Relaxed crystal structures

SrNiO2 (Cmcm), relaxed in r2SCAN+rVV10:
{"group": "Cmcm", "cell": {"a": 3.661, "b": 16.007, "c": 3.719}, "sites": [["Sr", "4c", 0, 0.334, 0.25], ["Ni", "4c", 0, 0.0634, 0.25], ["O", "4c", 0, 0.1792, 0.25], ["O", "4c", 0, 0.9476, 0.25]]}

NiTiAs2O6 (R3), relaxed in r2SCAN+rVV10:
{"group": "R3", "cell": {"a": 4.881, "c": 19.106}, "sites": [["Ni", "3a", 0, 0, 0.3333], ["Ti", "3a", 0, 0, 0.6668], ["As", "3a", 0, 0, 0.1028], ["As", "3a", 0, 0, 0.8973], ["O", "9b", 0.33, 0.0123, 0.0587], ["O", "9b", 0.3304, 0.317, 0.9415]]}

NiGeAs2O6 (R3), relaxed in r2SCAN+rVV10:
{"group": "R3", "cell": {"a": 4.854, "c": 18.894}, "sites": [["Ni", "3a", 0, 0, 0.3333], ["Ge", "3a", 0, 0, 0.6668], ["As", "3a", 0, 0, 0.1008], ["As", "3a", 0, 0, 0.8994], ["O", "9b", 0.3423, 0.019, 0.0579], ["O", "9b", 0.3428, 0.3228, 0.9423]]}

NiSnAs2O6 (R3), relaxed in r2SCAN+rVV10:
{"group": "R3", "cell": {"a": 5.004, "c": 19.075}, "sites": [["Ni", "3a", 0, 0, 0.3333], ["Sn", "3a", 0, 0, 0.667], ["As", "3a", 0, 0, 0.1033], ["As", "3a", 0, 0, 0.8971], ["O", "9b", 0.321, -0.002, 0.0606], ["O", "9b", 0.3218, 0.3222, 0.9396]]}

BeNiO3 (R3m), relaxed in r2SCAN+rVV10:
{"group": "R3m", "cell": {"a": 2.736, "c": 20.327}, "sites": [["Ni", "3a", 0, 0, 0], ["Be", "3a", 0, 0, 0.5006], ["O", "3a", 0, 0, 0.3807], ["O", "3a", 0, 0, 0.6194], ["O", "3a", 0, 0, 0.1673]]}

LiNi2AlO6 (C2/m), relaxed in r2SCAN+rVV10:
{"group": "C2/m", "cell": {"a": 4.801, "b": 8.329, "c": 9.73, "beta": 108.75}, "sites": [["Li", "4g", 0, 0.3297, 0], ["Al", "4i", 0.8497, 0, 0.2652], ["Ni", "8j", 0.8412, 0.3339, 0.2562], ["O", "4i", 0.2506, 0, 0.3593], ["O", "8j", 0.7369, 0.1721, 0.3595], ["O", "4i", 0.4465, 0, 0.1495], ["O", "8j", 0.9346, 0.1694, 0.1482]]}

KNi2AlO6 (C2/m), relaxed in r2SCAN+rVV10:
{"group": "C2/m", "cell": {"a": 4.813, "b": 8.307, "c": 6.523, "beta": 103.39}, "sites": [["Al", "2a", 0, 0, 0], ["Ni", "4g", 0, 0.333, 0], ["K", "2d", 0, 0.5, 0.5], ["O", "4i", 0.7101, 0, 0.1519], ["O", "8j", 0.2171, 0.1687, 0.1526]]}

La4Ni3O8 (I4/mmm), relaxed in r2SCAN+rVV10:
{"group": "I4/mmm", "cell": {"a": 3.937, "c": 26.103}, "sites": [["La", "4e", 0, 0, 0.4342], ["La", "4e", 0, 0, 0.2993], ["Ni", "2a", 0, 0, 0], ["Ni", "4e", 0, 0, 0.1246], ["O", "4c", 0, 0.5, 0], ["O", "8g", 0, 0.5, 0.1259], ["O", "4d", 0, 0.5, 0.25]]}

KNi2AlO6 (Cmcm), relaxed in r2SCAN+rVV10:
{"group": "Cmcm", "cell": {"a": 8.307, "b": 4.813, "c": 12.689}, "sites": [["Al", "4a", 0, 0, 0], ["Ni", "8e", 0.333, 0, 0], ["K", "4c", 0, 0.6555, 0.25], ["O", "8f", 0, 0.3376, 0.076], ["O", "16h", 0.1687, 0.8308, 0.0763]]}
